Relaxed structures from a DFT study of Nb in place of Hf at the 180° domain wall on (010) in polar orthorhombic (Pca21) HfO2

They can include metastable forms and reference structures, such as a clean host or a free molecule. Learned potentials proposed many of the starting structures, and made any amorphous part.

The defect with the wall at one place (Hf71NbO144, charge +1), relaxed in r2SCAN+rVV10:
216
Lattice="5.0433 5.2312 0 -5.0433 5.2312 0 -0.0006 0.0002 45.3435" pbc="T T T"
O -1.3 1.55 0.006
O 1.216 3.772 0.006
O -1.307 4.084 -0.004
O 3.736 4.084 -0.004
O -3.819 6.306 0.002
O 1.224 6.306 0.002
O -1.299 6.781 0.006
O 1.216 9.003 0.006
Hf 0.037 2.526 1.222
Hf -2.489 5.322 1.221
Hf 2.555 5.322 1.221
Hf 0.037 7.757 1.222
O 1.757 1.886 2.242
O -0.763 5.954 2.24
O 4.28 5.954 2.24
O 1.757 7.117 2.242
O -0.84 3.37 2.836
O -3.36 4.47 2.835
O 1.683 4.47 2.836
O -0.84 8.602 2.836
Hf -2.57 2.765 3.888
Hf 2.473 2.765 3.888
Hf -0.049 5.075 3.886
Hf -0.049 10.307 3.886
O -1.299 1.407 4.878
O -3.82 6.431 4.878
O 1.223 6.431 4.878
O -1.299 6.638 4.878
O 1.228 3.823 5.254
O -1.294 4.015 5.254
O 3.75 4.015 5.254
O 1.228 9.054 5.254
Hf -0.037 2.446 6.231
Hf -2.559 5.389 6.231
Hf 2.484 5.389 6.231
Hf -0.037 7.677 6.231
O 1.784 1.916 7.224
O -0.737 5.918 7.224
O 4.306 5.918 7.224
O 1.784 7.147 7.224
O -0.739 3.298 7.94
O -3.26 4.534 7.94
O 1.784 4.534 7.94
O -0.739 8.53 7.94
Hf -2.566 2.778 8.911
Hf 2.477 2.778 8.911
Hf -0.045 5.054 8.911
Hf -0.045 10.285 8.911
O -1.311 1.38 9.892
O -3.832 6.449 9.892
O 1.211 6.449 9.892
O -1.311 6.612 9.892
O 1.222 3.831 10.297
O -1.299 3.998 10.297
O 3.744 3.998 10.297
O 1.222 9.062 10.297
Hf -0.046 2.437 11.242
Hf -2.568 5.39 11.243
Hf 2.475 5.39 11.242
Hf -0.046 7.668 11.242
O 1.782 1.913 12.245
O -0.738 5.912 12.243
O 4.303 5.913 12.245
O 1.782 7.144 12.244
O -0.727 3.288 12.97
O -3.248 4.536 12.969
O 1.795 4.537 12.97
O -0.728 8.519 12.969
Hf -2.56 2.773 13.924
Hf 2.482 2.775 13.925
Hf -0.04 5.049 13.924
Hf -0.04 10.278 13.923
O -1.31 1.375 14.921
O -3.833 6.443 14.917
O 1.212 6.445 14.918
O -1.311 6.607 14.914
O 1.229 3.824 15.321
O -1.291 3.995 15.321
O 3.753 3.997 15.324
O 1.23 9.054 15.318
Hf -0.043 2.434 16.256
Hf -2.568 5.382 16.255
Hf 2.477 5.386 16.259
Hf -0.043 7.667 16.256
O 1.775 1.898 17.273
O -0.753 5.918 17.271
O 4.286 5.924 17.295
O 1.769 7.129 17.282
O -0.719 3.283 17.989
O -3.245 4.52 17.984
O 1.801 4.525 17.985
O -0.723 8.517 17.989
Hf -2.534 2.761 18.942
Hf 2.502 2.761 18.932
Hf -0.026 5.057 18.927
Hf -0.018 10.276 18.942
O -3.817 6.42 19.947
O -1.293 1.397 20.026
O 1.224 6.417 19.958
O -1.296 6.626 19.966
O 1.247 3.801 20.322
O -1.268 4.038 20.318
O 3.777 4.024 20.348
O 1.256 9.019 20.329
Hf -0.025 2.483 21.294
Hf -2.567 5.372 21.28
Hf 2.461 5.352 21.283
Hf -0.031 7.676 21.295
O 1.699 1.852 22.327
O -0.869 5.991 22.398
O 1.699 7.053 22.366
O 4.236 5.93 22.477
O -0.816 3.317 22.932
O -3.397 4.499 22.947
O 1.738 4.466 22.937
O -0.735 8.552 22.979
Hf 2.552 2.684 23.942
Hf -2.513 2.672 23.996
Hf 0.032 5.101 23.96
Nb 0.031 10.321 23.956
O -3.868 6.256 25.026
O 3.75 4.218 25.136
O -1.319 1.484 25.208
O 1.211 3.613 25.196
O -1.347 4.182 25.168
O 1.194 6.347 25.156
O -1.373 6.731 25.237
O 1.173 8.882 25.177
Hf -2.665 5.163 26.422
Hf 2.385 5.159 26.42
Hf -0.152 7.935 26.441
Hf -0.187 2.747 26.452
O -1.869 3.412 27.435
O 3.194 3.404 27.41
O 0.661 4.524 27.413
O 0.659 9.743 27.407
O 0.815 1.835 27.93
O -1.729 6.048 27.976
O 3.309 6.061 27.969
O 0.789 7.085 27.987
Hf -0.044 0.168 29.073
Hf -0.043 5.404 29.089
Hf -2.559 7.719 29.076
Hf 2.475 7.719 29.101
O 1.186 3.828 30.034
O -1.336 4.061 30.046
O 3.709 4.06 30.035
O 1.184 9.064 30.043
O -1.306 1.427 30.41
O -3.829 6.464 30.39
O 1.215 6.463 30.415
O -1.308 6.662 30.41
Hf -0.061 2.803 31.433
Hf -2.587 5.092 31.432
Hf 2.462 5.085 31.433
Hf -0.064 8.034 31.436
O -1.885 3.326 32.386
O 3.159 3.325 32.386
O 0.64 4.563 32.385
O 0.636 9.797 32.385
O 0.665 1.933 33.092
O -1.859 5.952 33.096
O 3.183 5.952 33.096
O 0.66 7.168 33.098
Hf -0.044 0.186 34.114
Hf -0.043 5.417 34.112
Hf -2.564 7.698 34.113
Hf 2.479 7.7 34.112
O 1.206 3.855 35.053
O -1.315 4.028 35.054
O 3.728 4.028 35.054
O 1.206 9.087 35.054
O -1.299 1.409 35.455
O -3.821 6.475 35.455
O 1.223 6.474 35.455
O -1.299 6.639 35.456
Hf -0.046 2.802 36.446
Hf -2.568 5.079 36.446
Hf 2.475 5.079 36.445
Hf -0.046 8.033 36.446
O -1.873 3.321 37.41
O 3.17 3.321 37.41
O -4.394 4.558 37.41
O 0.649 4.558 37.41
O 0.653 1.936 38.125
O -1.869 5.941 38.125
O 3.175 5.942 38.125
O 0.652 7.167 38.125
Hf -0.049 0.178 39.126
Hf -0.049 5.409 39.126
Hf -2.571 7.698 39.125
Hf 2.472 7.698 39.126
O 1.204 3.84 40.096
O -1.317 4.033 40.095
O 3.727 4.034 40.095
O 1.204 9.072 40.096
O -1.307 1.424 40.472
O -3.828 6.449 40.472
O 1.215 6.45 40.472
O -1.307 6.655 40.472
Hf -0.037 2.78 41.47
Hf -2.559 5.091 41.469
Hf 2.484 5.091 41.469
Hf -0.037 8.011 41.471
O -1.774 3.382 42.512
O -4.294 4.489 42.512
O 0.749 4.489 42.512
O -1.774 8.613 42.512
O 0.682 1.903 43.111
O -1.839 5.968 43.109
O 3.205 5.969 43.109
O 0.681 7.134 43.111
Hf 2.408 2.534 44.137
Hf -0.117 5.329 44.136
Hf 4.926 5.329 44.135
Hf 2.408 7.765 44.137

The defect with the wall at one place (Hf71NbO144, charge +1), relaxed in r2SCAN+rVV10:
216
Lattice="5.0433 5.2312 0 -5.0433 5.2312 0 -0.0006 0.0002 45.3435" pbc="T T T"
O -1.301 1.546 0.003
O 1.21 3.767 -0.001
O -1.311 4.08 0.003
O 3.733 4.08 0.003
O -3.823 6.301 0.005
O 1.22 6.301 0.005
O -1.301 6.777 0.003
O 1.21 8.999 -0.001
Hf 0.032 2.527 1.222
Hf -2.488 5.324 1.223
Hf 2.556 5.324 1.223
Hf 0.032 7.758 1.222
O 1.757 1.893 2.241
O -0.766 5.96 2.242
O 4.278 5.96 2.242
O 1.757 7.124 2.241
O -0.84 3.378 2.836
O -3.362 4.475 2.835
O 1.681 4.476 2.835
O -0.84 8.609 2.836
Hf -2.57 2.771 3.888
Hf 2.473 2.771 3.888
Hf -0.048 5.082 3.889
Hf -0.048 10.314 3.889
O -1.297 1.415 4.878
O -3.818 6.439 4.878
O 1.225 6.439 4.878
O -1.297 6.647 4.878
O 1.229 3.831 5.254
O -1.292 4.023 5.254
O 3.751 4.023 5.254
O 1.229 9.063 5.254
Hf -0.034 2.455 6.232
Hf -2.556 5.399 6.232
Hf 2.488 5.399 6.232
Hf -0.034 7.687 6.232
O 1.788 1.927 7.224
O -0.734 5.928 7.224
O 4.31 5.928 7.224
O 1.788 7.159 7.224
O -0.734 3.311 7.94
O -3.256 4.545 7.94
O 1.788 4.545 7.94
O -0.734 8.542 7.94
Hf -2.561 2.79 8.912
Hf 2.483 2.79 8.912
Hf -0.039 5.066 8.912
Hf -0.039 10.298 8.912
O -1.303 1.394 9.892
O -3.825 6.463 9.892
O 1.218 6.463 9.892
O -1.303 6.625 9.892
O 1.229 3.846 10.297
O -1.293 4.011 10.297
O 3.75 4.011 10.297
O 1.229 9.077 10.297
Hf -0.039 2.452 11.244
Hf -2.56 5.406 11.243
Hf 2.483 5.406 11.243
Hf -0.039 7.683 11.243
O 1.792 1.93 12.244
O -0.729 5.927 12.243
O 4.313 5.928 12.244
O 1.792 7.162 12.243
O -0.717 3.305 12.97
O -3.239 4.553 12.969
O 1.804 4.554 12.97
O -0.718 8.536 12.97
Hf -2.551 2.792 13.925
Hf 2.491 2.793 13.926
Hf -0.03 5.067 13.926
Hf -0.031 10.296 13.925
O -1.298 1.393 14.918
O -3.822 6.464 14.915
O 1.222 6.465 14.916
O -1.3 6.626 14.912
O 1.24 3.846 15.322
O -1.282 4.012 15.322
O 3.762 4.014 15.324
O 1.24 9.076 15.319
Hf -0.031 2.453 16.257
Hf -2.555 5.404 16.254
Hf 2.49 5.408 16.26
Hf -0.031 7.686 16.257
O 1.795 1.925 17.269
O -0.731 5.934 17.262
O 4.309 5.939 17.286
O 1.793 7.159 17.273
O -0.705 3.303 17.992
O -3.229 4.548 17.988
O 1.815 4.552 17.989
O -0.707 8.538 17.994
Hf -2.529 2.791 18.943
Hf 2.509 2.788 18.934
Hf -0.021 5.075 18.929
Hf -0.01 10.297 18.947
O -3.804 6.456 19.941
O 1.234 6.456 19.936
O -1.284 6.638 19.941
O -1.279 1.406 19.998
O 1.252 3.843 20.329
O -1.263 4.039 20.327
O 1.262 9.066 20.336
O 3.782 4.028 20.358
Hf -0.005 2.49 21.281
Hf -2.542 5.406 21.282
Hf 2.479 5.393 21.272
Hf -0.011 7.686 21.278
O 1.805 1.937 22.276
O -0.744 5.962 22.314
O 1.81 7.148 22.286
O 4.36 5.9 22.388
O -0.76 3.327 22.96
O 1.79 4.534 22.969
O -3.321 4.565 23
O -0.67 8.58 23.014
Hf 2.522 2.78 23.947
Hf -2.551 2.775 23.975
Hf -0.013 5.068 23.974
Nb -0.027 10.312 23.975
O -1.257 1.405 24.924
O -3.834 6.364 24.914
O 1.248 6.419 24.962
O -1.295 6.671 24.976
O 1.265 3.77 25.31
O -1.284 4.035 25.317
O 3.798 4.112 25.255
O 1.216 9.041 25.303
Hf -0.045 2.469 26.342
Hf -2.561 5.364 26.343
Hf -0.033 7.689 26.344
Hf 2.478 5.374 26.35
O 1.686 1.849 27.336
O -0.834 5.98 27.366
O 4.202 5.992 27.359
O 1.69 7.086 27.358
O -0.809 3.342 27.948
O -3.335 4.483 27.942
O 1.702 4.489 27.943
O -0.837 8.595 27.909
Hf -2.521 2.695 29.016
Hf 2.513 2.695 29
Hf -0.006 5.137 29.015
Hf -0.004 10.368 29.005
O -1.283 1.465 30.173
O 1.157 3.669 30.192
O -1.369 4.162 30.194
O 3.678 4.157 30.181
O -3.803 6.364 30.153
O 1.24 6.366 30.166
O -1.282 6.703 30.157
O 1.153 8.901 30.188
Hf -0.162 2.704 31.448
Hf -2.688 5.135 31.445
Hf 2.366 5.131 31.441
Hf -0.163 7.929 31.442
O -1.875 3.349 32.438
O 3.17 3.347 32.433
O 0.65 4.492 32.434
O 0.645 9.722 32.432
O 0.77 1.825 32.997
O -1.753 6.011 32.996
O 3.287 6.009 33.001
O 0.765 7.062 33.003
Hf -0.057 0.146 34.102
Hf -0.056 5.378 34.101
Hf -2.576 7.691 34.101
Hf 2.465 7.69 34.103
O 1.179 3.806 35.063
O -1.343 4.031 35.064
O 3.701 4.03 35.063
O 1.179 9.039 35.063
O -1.322 1.401 35.433
O -3.844 6.436 35.431
O 1.199 6.436 35.434
O -1.322 6.633 35.432
Hf -0.071 2.775 36.448
Hf -2.593 5.063 36.448
Hf 2.451 5.063 36.449
Hf -0.071 8.005 36.448
O -1.886 3.305 37.414
O 3.158 3.305 37.415
O 0.636 4.532 37.415
O 0.636 9.764 37.414
O 0.65 1.91 38.116
O -1.871 5.928 38.116
O 3.171 5.928 38.116
O 0.65 7.141 38.116
Hf -0.061 0.158 39.125
Hf -0.061 5.389 39.125
Hf -2.583 7.681 39.125
Hf 2.461 7.681 39.126
O 1.193 3.821 40.096
O -1.329 4.019 40.096
O 3.714 4.019 40.096
O 1.193 9.053 40.096
O -1.317 1.409 40.469
O -3.839 6.431 40.469
O 1.204 6.431 40.469
O -1.317 6.64 40.469
Hf -0.048 2.764 41.47
Hf -2.569 5.077 41.471
Hf 2.474 5.077 41.471
Hf -0.048 7.995 41.47
O -1.781 3.368 42.512
O -4.303 4.473 42.512
O 0.74 4.473 42.512
O -1.781 8.6 42.513
O 0.679 1.887 43.108
O -1.844 5.954 43.109
O 3.2 5.954 43.109
O 0.679 7.118 43.108
Hf 2.401 2.524 44.137
Hf -0.119 5.32 44.138
Hf 4.924 5.32 44.138
Hf 2.401 7.755 44.137
